Relaxed structures from a DFT study of these cases:
- (tert-butyl)phosphine adsorbed on methylated amorphous SiO2 (a model of SiOCH), with 2.8 Si-CH3 and 1.4 OH per nm²
- the reaction O-H* + PH2(tBu) → O-PH(tBu)* + H2 (PH2(tBu) = (tert-butyl)phosphine) on methylated amorphous SiO2 (a model of SiOCH), with 2.8 Si-CH3 and 1.4 OH per nm²
- the reaction PH2(tBu) → C4H10P* + H* (by P-H scission, with the H going to the surface's O, opening one of the surface's Si-O bonds; PH2(tBu) = (tert-butyl)phosphine) on methylated amorphous SiO2 (a model of SiOCH), with 2.8 Si-CH3 and 1.4 OH per nm²
- the reaction O-H* + PH2(tBu) → O-PH2* + isobutane (PH2(tBu) = (tert-butyl)phosphine) on methylated amorphous SiO2 (a model of SiOCH), with 2.8 Si-CH3 and 1.4 OH per nm²

They can include metastable forms and reference structures, such as a clean host or a free molecule. Learned potentials proposed many of the starting structures, and made any amorphous part.

A slab (C8H31O56PSi29), relaxed in r2SCAN+rVV10 with the first 34 atoms held:
125
Lattice="12.0481 0 0 -0.1842 12.0409 0 0 0 30" pbc="T T F"
H 6.495 8.504 6
H 1.397 2.37 6.221
H 5.891 4.253 6.189
H 11.44 11.547 6.236
O 0.269 11.59 6.618
O 0.771 2.226 6.933
O 8.161 3.645 7.092
H 10.634 4.226 7.212
Si 6.606 3.958 7.436
Si 6.571 8.685 7.449
Si 0.771 0.764 7.654
O 7.192 10.182 7.744
H 2.94 4.14 7.884
Si 9.444 3.98 8.027
O 5.941 2.668 8.148
O 7.549 7.546 8.092
O 5.076 8.57 8.086
O 2.237 0.405 8.21
O 6.488 5.182 8.481
O 9.145 0.083 8.704
O 11.695 0.874 8.784
O 9.067 5.368 8.81
O 3.884 10.753 8.875
O 9.703 2.679 8.951
Si 7.654 6.183 8.968
Si 7.948 10.878 9
Si 3.326 0.06 9.346
Si 10.2 1.178 9.301
Si 4.285 9.267 9.312
O 8.806 9.659 9.647
O 2.968 8.441 9.835
O 6.863 11.426 10.101
O 5.329 9.28 10.562
O 2.308 11.819 10.685
Si 3.011 4.296 9.331
O 3.01 5.892 9.466
O 4.474 1.163 9.663
Si 5.366 2.516 9.669
O 4.38 3.744 9.99
O 1.798 3.598 10.153
O 7.305 6.468 10.515
Si 2.85 7.022 10.578
O 6.539 2.637 10.803
O 10.323 1.084 10.904
Si 9.201 9.485 11.215
O 1.409 6.788 11.288
O 10.678 10.033 11.488
O 11.728 3.247 11.553
O 4.137 7.029 11.579
Si 1.298 3.311 11.67
O 9.018 7.971 11.721
Si 7.091 11.471 11.714
Si 10.468 2.319 11.941
O 9.044 3.151 11.884
Si 4.971 8.397 11.915
O 7.928 0.853 12.05
Si 7.575 2.417 12.034
Si 7.674 7.094 11.95
Si 2.006 0.293 12.133
O 8.174 10.355 12.099
O 1.975 1.927 12.218
O 0.315 11.835 12.333
O 6.409 7.967 12.518
O 1.683 4.571 12.648
Si 1.154 6.118 12.749
O 5.863 11.277 12.747
Si 11.438 10.607 12.792
O 3.978 9.247 12.862
O 7.996 5.962 13.03
O 11.69 6.131 13.344
O 0.288 9.356 13.279
O 2.734 11.614 13.265
O 10.763 1.798 13.427
O 7.047 2.76 13.529
H 9.215 3.892 13.727
O 1.928 7.16 13.743
O 10.424 11.234 13.907
Si 3.353 10.271 13.951
Si 1.134 8.472 14.343
Si 5.96 11.258 14.411
Si 10.3 0.691 14.521
O 9.161 4.274 14.614
Si 8.496 5.767 14.569
H 7.038 9.126 14.734
H 8.27 10.38 14.715
O 8.737 0.99 14.783
O 6.191 0.742 14.939
Si 7.363 1.866 14.896
Si 11.294 6.481 14.925
O 2.273 9.482 14.879
O 4.527 10.712 14.946
O 9.703 6.805 14.952
C 7.267 10.143 15.058
H 3.536 1.76 15.23
H 1.892 2.423 15.269
H 6.217 5.482 15.418
O 0.054 7.852 15.375
C 7.097 6.05 15.724
H 6.834 7.11 15.713
C 2.842 2.374 15.809
H 11.404 4.166 15.754
O 11.055 0.903 15.921
H 3.251 3.388 15.854
H 0.881 5.039 15.998
C 11.839 5.124 16.037
H 11.911 0.474 16.121
H 7.251 10.167 16.15
C 7.269 2.776 16.484
H 6.383 3.409 16.535
H 8.154 3.377 16.671
H 2.882 11.436 16.717
H 7.349 5.782 16.75
P 1.907 0.124 17.066
H 11.567 5.338 17.073
C 2.656 1.827 17.229
H 7.183 2.026 17.274
H 4.723 1.186 17.402
H 0.682 2.714 17.508
C 3.997 1.785 17.955
C 1.656 2.69 18.001
H 4.4 2.799 18.053
H 2.027 3.717 18.064
H 1.737 11.782 18.432
H 3.894 1.367 18.958
H 1.517 2.321 19.02

A slab (C8H31O56PSi29), relaxed in r2SCAN+rVV10 with the first 34 atoms held:
125
Lattice="12.0481 0 0 -0.1842 12.0409 0 0 0 30" pbc="T T F"
H 6.495 8.504 6
H 1.397 2.37 6.221
H 5.891 4.253 6.189
H 11.44 11.547 6.236
O 0.269 11.59 6.618
O 0.771 2.226 6.933
O 8.161 3.645 7.092
H 10.634 4.226 7.212
Si 6.606 3.958 7.436
Si 6.571 8.685 7.449
Si 0.771 0.764 7.654
O 7.192 10.182 7.744
H 2.94 4.14 7.884
Si 9.444 3.98 8.027
O 5.941 2.668 8.148
O 7.549 7.546 8.092
O 5.076 8.57 8.086
O 2.237 0.405 8.21
O 6.488 5.182 8.481
O 9.145 0.083 8.704
O 11.695 0.874 8.784
O 9.067 5.368 8.81
O 3.884 10.753 8.875
O 9.703 2.679 8.951
Si 7.654 6.183 8.968
Si 7.948 10.878 9
Si 3.326 0.06 9.346
Si 10.2 1.178 9.301
Si 4.285 9.267 9.312
O 8.806 9.659 9.647
O 2.968 8.441 9.835
O 6.863 11.426 10.101
O 5.329 9.28 10.562
O 2.308 11.819 10.685
Si 3.013 4.298 9.331
O 3.014 5.893 9.465
O 4.474 1.163 9.663
Si 5.366 2.516 9.669
O 4.38 3.743 9.99
O 1.799 3.602 10.154
O 7.305 6.467 10.514
Si 2.85 7.022 10.578
O 6.539 2.637 10.803
O 10.322 1.084 10.904
Si 9.2 9.486 11.215
O 1.409 6.787 11.286
O 11.728 3.247 11.55
O 10.675 10.036 11.489
O 4.137 7.03 11.581
Si 1.298 3.312 11.669
O 9.019 7.972 11.72
Si 7.09 11.472 11.714
Si 10.468 2.319 11.94
O 9.044 3.151 11.882
Si 7.676 7.093 11.949
Si 4.972 8.398 11.915
Si 7.576 2.418 12.034
Si 2.004 0.294 12.131
O 7.928 0.853 12.051
O 8.172 10.355 12.099
O 1.976 1.928 12.216
O 0.313 11.838 12.331
O 6.41 7.964 12.517
O 1.681 4.571 12.649
Si 1.151 6.118 12.749
O 5.86 11.279 12.747
Si 11.438 10.609 12.792
O 3.983 9.248 12.865
O 8.003 5.96 13.026
O 11.687 6.133 13.343
O 0.291 9.359 13.277
O 2.73 11.611 13.262
O 10.764 1.8 13.426
O 7.051 2.763 13.53
H 9.217 3.889 13.73
O 1.927 7.162 13.741
O 10.427 11.235 13.911
Si 3.353 10.272 13.951
Si 1.134 8.473 14.342
Si 5.958 11.261 14.411
Si 10.304 0.693 14.523
O 9.167 4.275 14.615
Si 8.498 5.766 14.568
H 7.046 9.129 14.703
H 8.267 10.393 14.736
O 8.741 0.994 14.784
O 6.195 0.744 14.938
Si 7.367 1.868 14.897
Si 11.294 6.482 14.925
O 2.274 9.481 14.878
O 4.522 10.722 14.948
O 9.703 6.804 14.955
C 7.26 10.14 15.055
H 3.436 1.629 15.181
H 1.803 2.319 15.266
H 6.22 5.464 15.403
O 0.051 7.856 15.373
C 7.088 6.047 15.711
H 6.81 7.103 15.68
C 2.775 2.272 15.767
H 3.201 3.281 15.761
H 11.401 4.17 15.769
O 11.063 0.912 15.919
H 0.887 5.035 15.979
C 11.847 5.127 16.037
H 11.892 0.446 16.148
H 7.224 10.138 16.147
C 7.274 2.778 16.485
H 6.388 3.41 16.537
H 8.158 3.381 16.67
H 7.331 5.799 16.744
H 2.829 11.36 16.782
P 1.872 0.074 17.134
H 11.597 5.351 17.077
C 2.641 1.775 17.21
H 4.71 1.125 17.32
H 7.189 2.029 17.276
H 0.685 2.685 17.541
C 4.01 1.745 17.884
H 4.421 2.758 17.935
C 1.68 2.674 17.991
H 2.059 3.7 17.993
H 1.736 11.785 18.513
H 3.944 1.358 18.903
H 1.587 2.349 19.03

A slab (C8H31O56PSi29), relaxed in r2SCAN+rVV10 with the first 34 atoms held:
125
Lattice="12.0481 0 0 -0.1842 12.0409 0 0 0 30" pbc="T T F"
H 6.495 8.504 6
H 1.397 2.37 6.221
H 5.891 4.253 6.189
H 11.44 11.547 6.236
O 0.269 11.59 6.618
O 0.771 2.226 6.933
O 8.161 3.645 7.092
H 10.634 4.226 7.212
Si 6.606 3.958 7.436
Si 6.571 8.685 7.449
Si 0.771 0.764 7.654
O 7.192 10.182 7.744
H 2.94 4.14 7.884
Si 9.444 3.98 8.027
O 5.941 2.668 8.148
O 7.549 7.546 8.092
O 5.076 8.57 8.086
O 2.237 0.405 8.21
O 6.488 5.182 8.481
O 9.145 0.083 8.704
O 11.695 0.874 8.784
O 9.067 5.368 8.81
O 3.884 10.753 8.875
O 9.703 2.679 8.951
Si 7.654 6.183 8.968
Si 7.948 10.878 9
Si 3.326 0.06 9.346
Si 10.2 1.178 9.301
Si 4.285 9.267 9.312
O 8.806 9.659 9.647
O 2.968 8.441 9.835
O 6.863 11.426 10.101
O 5.329 9.28 10.562
O 2.308 11.819 10.685
Si 3.016 4.3 9.331
O 3.014 5.894 9.469
O 4.473 1.164 9.662
Si 5.368 2.515 9.671
O 4.385 3.746 9.99
O 1.804 3.603 10.155
O 7.306 6.464 10.515
Si 2.85 7.024 10.582
O 6.534 2.628 10.815
O 10.329 1.088 10.902
Si 9.202 9.483 11.213
O 1.411 6.788 11.297
O 11.732 3.26 11.545
O 10.679 10.032 11.482
O 4.136 7.034 11.585
Si 1.303 3.317 11.671
O 9.023 7.967 11.717
Si 7.095 11.471 11.715
Si 10.468 2.334 11.925
O 9.043 3.16 11.863
Si 7.679 7.091 11.95
Si 4.975 8.399 11.918
Si 7.584 2.412 12.037
Si 2.003 0.294 12.13
O 7.944 0.848 12.052
O 8.17 10.347 12.097
O 1.978 1.93 12.213
O 0.312 11.84 12.333
O 6.414 7.964 12.516
O 1.692 4.573 12.653
Si 1.161 6.12 12.762
Si 11.433 10.61 12.787
O 5.866 11.289 12.752
O 3.995 9.246 12.881
O 8.003 5.961 13.031
O 2.737 11.606 13.248
O 0.282 9.36 13.283
O 10.751 1.818 13.413
O 11.703 6.121 13.369
O 7.087 2.748 13.545
H 9.232 3.895 13.734
O 1.933 7.175 13.747
O 10.405 11.241 13.884
Si 3.355 10.278 13.956
Si 1.134 8.484 14.349
Si 5.961 11.262 14.417
Si 10.325 0.7 14.508
O 9.185 4.285 14.617
Si 8.506 5.772 14.57
H 7.019 9.116 14.722
H 8.26 10.363 14.716
O 8.768 0.966 14.831
Si 7.397 1.856 14.916
Si 11.298 6.487 14.944
O 2.268 9.5 14.884
O 6.217 0.741 14.955
O 9.707 6.817 14.953
O 4.518 10.741 14.954
H 3.406 1.466 15.141
C 7.255 10.128 15.055
H 6.23 5.469 15.426
O 0.059 7.861 15.384
H 0.053 1.21 15.729
C 7.106 6.046 15.727
H 6.834 7.103 15.713
P 2.233 1.954 15.764
H 2.642 3.311 15.774
H 11.434 4.177 15.792
O 11.179 0.907 15.858
H 0.868 5.102 16.114
C 11.825 5.149 16.091
H 7.238 10.144 16.148
C 7.31 2.775 16.5
H 6.429 3.414 16.552
H 8.2 3.372 16.678
H 7.364 5.784 16.754
H 2.907 11.47 17.029
H 11.486 5.363 17.108
H 4.761 1.332 17.282
H 7.224 2.03 17.294
H 1.193 11.74 17.385
C 2.612 1.497 17.536
C 2.211 12.026 17.659
H 4.226 2.926 17.835
C 4.045 1.852 17.921
H 0.581 2.004 18.158
H 1.742 3.329 18.342
C 1.613 2.246 18.421
H 2.379 11.719 18.696
H 4.237 1.561 18.959
H 1.768 1.965 19.467

A slab (C8H31O56PSi29), relaxed in r2SCAN+rVV10 with the first 34 atoms held:
125
Lattice="12.0481 0 0 -0.1842 12.0409 0 0 0 30" pbc="T T F"
H 6.495 8.504 6
H 1.397 2.37 6.221
H 5.891 4.253 6.189
H 11.44 11.547 6.236
O 0.269 11.59 6.618
O 0.771 2.226 6.933
O 8.161 3.645 7.092
H 10.634 4.226 7.212
Si 6.606 3.958 7.436
Si 6.571 8.685 7.449
Si 0.771 0.764 7.654
O 7.192 10.182 7.744
H 2.94 4.14 7.884
Si 9.444 3.98 8.027
O 5.941 2.668 8.148
O 7.549 7.546 8.092
O 5.076 8.57 8.086
O 2.237 0.405 8.21
O 6.488 5.182 8.481
O 9.145 0.083 8.704
O 11.695 0.874 8.784
O 9.067 5.368 8.81
O 3.884 10.753 8.875
O 9.703 2.679 8.951
Si 7.654 6.183 8.968
Si 7.948 10.878 9
Si 3.326 0.06 9.346
Si 10.2 1.178 9.301
Si 4.285 9.267 9.312
O 8.806 9.659 9.647
O 2.968 8.441 9.835
O 6.863 11.426 10.101
O 5.329 9.28 10.562
O 2.308 11.819 10.685
Si 3.012 4.297 9.331
O 3.011 5.892 9.466
O 4.474 1.163 9.663
Si 5.366 2.516 9.669
O 4.38 3.744 9.99
O 1.799 3.599 10.153
O 7.303 6.468 10.514
Si 2.85 7.022 10.579
O 6.539 2.638 10.804
O 10.323 1.084 10.904
Si 9.2 9.484 11.215
O 1.409 6.79 11.289
O 10.677 10.031 11.487
O 11.728 3.248 11.553
O 4.136 7.03 11.581
Si 1.299 3.311 11.67
O 9.017 7.97 11.72
Si 7.091 11.471 11.714
Si 10.469 2.318 11.942
O 9.045 3.15 11.886
Si 7.673 7.094 11.949
Si 4.97 8.399 11.915
O 7.93 0.852 12.048
Si 7.576 2.416 12.034
Si 2.005 0.293 12.132
O 8.173 10.354 12.099
O 1.975 1.927 12.217
O 0.314 11.835 12.329
O 6.409 7.967 12.518
O 1.684 4.571 12.647
Si 1.153 6.118 12.749
O 5.863 11.28 12.748
Si 11.44 10.605 12.789
O 3.979 9.249 12.863
O 7.994 5.959 13.025
O 11.688 6.131 13.341
O 0.295 9.356 13.273
O 2.731 11.613 13.266
O 10.768 1.795 13.427
O 7.05 2.758 13.531
H 9.214 3.893 13.72
O 1.928 7.159 13.744
O 10.428 11.229 13.906
Si 3.352 10.273 13.952
Si 1.134 8.471 14.342
Si 5.96 11.26 14.413
Si 10.305 0.686 14.52
O 9.167 4.276 14.607
Si 8.494 5.766 14.565
H 7.039 9.126 14.726
H 8.269 10.382 14.721
O 8.741 0.987 14.777
O 6.195 0.743 14.943
Si 7.37 1.865 14.898
Si 11.289 6.482 14.921
O 9.698 6.807 14.945
O 2.273 9.481 14.88
O 4.525 10.716 14.947
C 7.264 10.141 15.057
H 3.414 1.751 15.152
H 1.761 2.386 15.252
H 6.219 5.464 15.412
O 0.048 7.855 15.369
C 2.735 2.366 15.748
H 11.411 4.166 15.745
C 7.091 6.043 15.717
H 6.817 7.1 15.696
H 3.128 3.388 15.752
O 11.059 0.899 15.92
H 0.873 5.055 16.017
C 11.831 5.128 16.038
H 11.905 0.456 16.133
H 7.242 10.159 16.149
C 7.293 2.773 16.488
H 6.41 3.407 16.553
H 8.182 3.372 16.665
H 7.342 5.787 16.746
H 2.887 11.457 16.727
P 1.906 0.127 17.089
H 11.539 5.334 17.07
C 2.623 1.848 17.186
H 4.71 1.254 17.281
H 7.217 2.021 17.277
H 0.644 2.697 17.538
C 3.996 1.849 17.854
H 4.379 2.873 17.914
C 1.641 2.707 17.984
H 1.99 3.744 18.001
H 1.778 11.821 18.463
H 3.946 1.45 18.869
H 1.561 2.363 19.017

A slab (C8H31O56PSi29), relaxed in r2SCAN+rVV10 with the first 34 atoms held:
125
Lattice="12.0481 0 0 -0.1842 12.0409 0 0 0 30" pbc="T T F"
H 6.495 8.504 6
H 1.397 2.37 6.221
H 5.891 4.253 6.189
H 11.44 11.547 6.236
O 0.269 11.59 6.618
O 0.771 2.226 6.933
O 8.161 3.645 7.092
H 10.634 4.226 7.212
Si 6.606 3.958 7.436
Si 6.571 8.685 7.449
Si 0.771 0.764 7.654
O 7.192 10.182 7.744
H 2.94 4.14 7.884
Si 9.444 3.98 8.027
O 5.941 2.668 8.148
O 7.549 7.546 8.092
O 5.076 8.57 8.086
O 2.237 0.405 8.21
O 6.488 5.182 8.481
O 9.145 0.083 8.704
O 11.695 0.874 8.784
O 9.067 5.368 8.81
O 3.884 10.753 8.875
O 9.703 2.679 8.951
Si 7.654 6.183 8.968
Si 7.948 10.878 9
Si 3.326 0.06 9.346
Si 10.2 1.178 9.301
Si 4.285 9.267 9.312
O 8.806 9.659 9.647
O 2.968 8.441 9.835
O 6.863 11.426 10.101
O 5.329 9.28 10.562
O 2.308 11.819 10.685
Si 3.014 4.297 9.332
O 3.003 5.892 9.477
O 4.474 1.165 9.664
Si 5.369 2.516 9.673
O 4.384 3.747 9.99
O 1.803 3.593 10.154
O 7.301 6.466 10.513
Si 2.847 7.026 10.586
O 6.535 2.636 10.819
O 10.328 1.083 10.902
Si 9.202 9.479 11.212
O 1.409 6.798 11.306
O 10.684 10.017 11.471
O 11.731 3.252 11.553
O 4.135 7.036 11.587
Si 1.301 3.313 11.67
O 9.018 7.965 11.719
Si 7.095 11.469 11.716
Si 10.473 2.318 11.938
O 9.051 3.151 11.88
Si 7.672 7.091 11.949
Si 4.972 8.403 11.921
O 7.941 0.849 12.046
Si 7.585 2.413 12.042
Si 2.003 0.291 12.129
O 8.176 10.35 12.096
O 1.974 1.927 12.222
O 0.312 11.834 12.32
O 6.412 7.968 12.517
O 1.689 4.573 12.647
Si 1.159 6.12 12.766
Si 11.447 10.594 12.771
O 5.869 11.287 12.755
O 3.992 9.248 12.885
O 7.986 5.953 13.025
O 2.737 11.604 13.245
O 0.311 9.35 13.252
O 10.77 1.791 13.421
O 11.699 6.12 13.37
O 7.092 2.746 13.553
H 9.235 3.902 13.728
O 1.933 7.161 13.763
O 10.425 11.212 13.879
Si 3.354 10.281 13.962
Si 1.138 8.483 14.344
Si 5.959 11.263 14.422
Si 10.329 0.666 14.507
O 9.193 4.294 14.611
Si 8.495 5.773 14.563
H 7.004 9.113 14.733
H 8.255 10.349 14.715
O 8.766 0.932 14.793
H 3.34 1.791 14.857
Si 7.415 1.842 14.915
Si 11.276 6.51 14.934
O 9.685 6.836 14.928
O 2.267 9.5 14.888
O 6.218 0.745 14.958
O 4.517 10.746 14.957
H 1.858 3.243 15.091
C 7.249 10.125 15.06
H 6.233 5.429 15.436
O 0.039 7.882 15.367
P 2.15 1.955 15.605
C 7.097 6.029 15.726
H 6.797 7.079 15.703
H 0.048 0.962 15.83
H 11.439 4.204 15.8
O 11.126 0.856 15.891
C 11.78 5.191 16.113
H 0.821 5.184 16.202
H 7.237 10.146 16.152
H 4.478 3.617 16.307
C 7.409 2.735 16.516
H 6.609 3.466 16.602
H 8.361 3.228 16.697
H 7.367 5.784 16.754
H 3.106 4.575 16.865
H 4.628 1.117 16.972
C 3.737 3.716 17.103
H 11.375 5.398 17.107
C 2.913 2.438 17.242
H 7.254 1.982 17.293
H 3.242 0.339 17.742
C 3.806 1.272 17.674
H 1.104 3.435 17.95
H 4.265 3.932 18.038
C 1.784 2.638 18.255
H 1.199 1.725 18.384
H 4.229 1.482 18.661
H 2.206 2.91 19.227

A slab (C8H31O56PSi29), relaxed in r2SCAN+rVV10 with the first 34 atoms held:
125
Lattice="12.0481 0 0 -0.1842 12.0409 0 0 0 30" pbc="T T F"
H 6.495 8.504 6
H 1.397 2.37 6.221
H 5.891 4.253 6.189
H 11.44 11.547 6.236
O 0.269 11.59 6.618
O 0.771 2.226 6.933
O 8.161 3.645 7.092
H 10.634 4.226 7.212
Si 6.606 3.958 7.436
Si 6.571 8.685 7.449
Si 0.771 0.764 7.654
O 7.192 10.182 7.744
H 2.94 4.14 7.884
Si 9.444 3.98 8.027
O 5.941 2.668 8.148
O 7.549 7.546 8.092
O 5.076 8.57 8.086
O 2.237 0.405 8.21
O 6.488 5.182 8.481
O 9.145 0.083 8.704
O 11.695 0.874 8.784
O 9.067 5.368 8.81
O 3.884 10.753 8.875
O 9.703 2.679 8.951
Si 7.654 6.183 8.968
Si 7.948 10.878 9
Si 3.326 0.06 9.346
Si 10.2 1.178 9.301
Si 4.285 9.267 9.312
O 8.806 9.659 9.647
O 2.968 8.441 9.835
O 6.863 11.426 10.101
O 5.329 9.28 10.562
O 2.308 11.819 10.685
Si 3.017 4.3 9.331
O 3.013 5.895 9.468
O 4.472 1.164 9.662
Si 5.367 2.515 9.671
O 4.385 3.747 9.99
O 1.805 3.603 10.154
O 7.306 6.464 10.515
Si 2.849 7.024 10.581
O 6.533 2.626 10.815
O 10.327 1.088 10.902
Si 9.201 9.483 11.214
O 1.41 6.789 11.295
O 11.731 3.262 11.539
O 10.676 10.036 11.485
O 4.135 7.033 11.585
Si 1.301 3.318 11.669
O 9.023 7.968 11.717
Si 7.093 11.47 11.715
Si 10.467 2.337 11.923
O 9.041 3.16 11.861
Si 7.68 7.09 11.949
Si 4.974 8.398 11.917
Si 7.583 2.412 12.037
Si 2.002 0.295 12.129
O 7.942 0.848 12.056
O 8.168 10.346 12.098
O 1.975 1.931 12.213
O 0.311 11.841 12.334
O 6.413 7.961 12.516
O 1.688 4.573 12.653
O 5.863 11.287 12.749
Si 1.158 6.121 12.761
Si 11.43 10.614 12.791
O 3.992 9.245 12.878
O 8.007 5.959 13.029
O 2.736 11.608 13.249
O 0.277 9.364 13.287
O 10.754 1.825 13.412
O 11.699 6.123 13.367
O 7.086 2.749 13.545
H 9.231 3.891 13.744
O 1.929 7.176 13.746
O 10.403 11.249 13.887
Si 3.354 10.278 13.953
Si 1.13 8.484 14.349
Si 5.962 11.257 14.414
Si 10.328 0.711 14.51
O 9.182 4.285 14.625
Si 8.504 5.772 14.571
H 7.054 9.12 14.667
O 8.773 0.98 14.838
H 8.266 10.391 14.751
Si 7.395 1.858 14.917
Si 11.296 6.487 14.944
O 2.268 9.499 14.882
O 6.222 0.736 14.951
O 9.705 6.815 14.956
C 7.256 10.122 15.048
O 4.519 10.738 14.951
H 3.388 1.468 15.154
H 6.228 5.459 15.41
O 0.056 7.86 15.385
H 0.052 1.25 15.737
C 7.093 6.049 15.714
H 6.809 7.103 15.68
P 2.244 1.962 15.825
H 11.447 4.173 15.779
O 11.188 0.916 15.857
H 2.71 3.299 15.912
H 0.87 5.108 16.116
C 11.827 5.147 16.087
H 7.203 10.094 16.139
C 7.284 2.778 16.498
H 6.388 3.396 16.543
H 8.158 3.396 16.681
H 7.34 5.805 16.747
H 2.806 11.366 16.93
H 11.48 5.35 17.102
H 4.761 1.132 17.25
H 7.209 2.033 17.294
H 1.113 11.704 17.33
C 2.628 1.383 17.56
C 2.149 11.921 17.602
C 4.083 1.64 17.939
H 4.316 2.707 17.924
H 0.636 1.958 18.247
C 1.683 2.129 18.506
H 1.869 3.205 18.491
H 2.316 11.546 18.616
H 4.277 1.266 18.95
H 1.838 1.775 19.529

A slab (C8H31O56PSi29), relaxed in r2SCAN+rVV10 with the first 34 atoms held:
125
Lattice="12.0481 0 0 -0.1842 12.0409 0 0 0 30" pbc="T T F"
H 6.495 8.504 6
H 1.397 2.37 6.221
H 5.891 4.253 6.189
H 11.44 11.547 6.236
O 0.269 11.59 6.618
O 0.771 2.226 6.933
O 8.161 3.645 7.092
H 10.634 4.226 7.212
Si 6.606 3.958 7.436
Si 6.571 8.685 7.449
Si 0.771 0.764 7.654
O 7.192 10.182 7.744
H 2.94 4.14 7.884
Si 9.444 3.98 8.027
O 5.941 2.668 8.148
O 7.549 7.546 8.092
O 5.076 8.57 8.086
O 2.237 0.405 8.21
O 6.488 5.182 8.481
O 9.145 0.083 8.704
O 11.695 0.874 8.784
O 9.067 5.368 8.81
O 3.884 10.753 8.875
O 9.703 2.679 8.951
Si 7.654 6.183 8.968
Si 7.948 10.878 9
Si 3.326 0.06 9.346
Si 10.2 1.178 9.301
Si 4.285 9.267 9.312
O 8.806 9.659 9.647
O 2.968 8.441 9.835
O 6.863 11.426 10.101
O 5.329 9.28 10.562
O 2.308 11.819 10.685
Si 3.007 4.292 9.335
O 2.946 5.883 9.514
O 4.469 1.171 9.666
Si 5.369 2.522 9.673
O 4.388 3.759 9.985
O 1.811 3.536 10.134
O 7.241 6.497 10.483
Si 2.807 7.035 10.609
O 6.543 2.641 10.81
O 10.372 1.098 10.901
Si 9.205 9.459 11.215
O 1.367 6.791 11.355
O 11.732 3.323 11.561
O 4.104 7.053 11.601
O 10.703 9.932 11.551
Si 1.307 3.312 11.659
O 8.984 7.94 11.7
Si 7.12 11.485 11.714
Si 10.496 2.349 11.925
O 9.071 3.166 11.852
Si 7.619 7.079 11.928
Si 4.958 8.414 11.92
O 7.965 0.869 12.037
Si 7.604 2.436 12.028
Si 2.029 0.267 12.149
O 8.207 10.368 12.09
O 1.881 1.891 12.222
O 0.428 11.623 12.45
O 6.393 7.984 12.524
O 1.791 4.565 12.605
Si 1.26 6.103 12.844
O 5.914 11.3 12.771
O 7.887 5.876 12.935
O 3.996 9.302 12.857
Si 11.43 10.489 12.886
O 2.877 11.723 13.249
O 10.827 1.791 13.391
O 7.118 2.79 13.533
O 0.084 9.181 13.547
H 9.333 4.103 13.619
O 2.078 7.255 13.687
O -0.083 5.973 13.786
H 10.098 7.371 13.899
Si 3.428 10.359 13.942
O 10.407 11.231 13.918
Si 1.244 8.459 14.437
Si 6.032 11.286 14.438
Si 10.356 0.708 14.497
O 9.351 4.503 14.5
Si 8.507 5.91 14.465
O 9.421 7.271 14.578
H 8.342 10.411 14.742
O 8.826 1.063 14.826
H 7.124 9.153 14.761
O 2.276 9.632 14.824
Si 7.429 1.914 14.909
O 6.282 0.771 14.959
O 4.597 10.738 14.964
C 7.339 10.173 15.081
H 2.514 5.187 15.291
H 6.312 5.393 15.394
Si 0.171 6.086 15.474
C 7.11 6.09 15.65
H 6.708 7.102 15.56
H 1.327 3.938 15.699
O 0.541 7.7 15.683
O 11.212 0.891 15.861
C 1.614 4.98 15.871
H 11.963 0.315 16.007
H 7.32 10.2 16.173
C 7.356 2.87 16.466
H 8.166 3.592 16.549
H 6.402 3.384 16.581
H 7.405 5.929 16.685
H 1.86 5.082 16.93
P 10.545 5.614 16.921
H 10.898 8.594 17.242
H 7.447 2.149 17.282
H 11.209 4.449 17.398
H 9.292 8.076 17.76
H 0.931 7.302 18.07
C 10.342 8.132 18.057
C 10.894 6.745 18.399
C 0.307 6.838 18.834
H 10.415 8.779 18.936
H 0.712 5.852 19.07
H 9.013 6.064 19.279
C 10.07 6.14 19.542
H 0.38 7.452 19.738
H 10.427 5.143 19.81
H 10.155 6.778 20.427
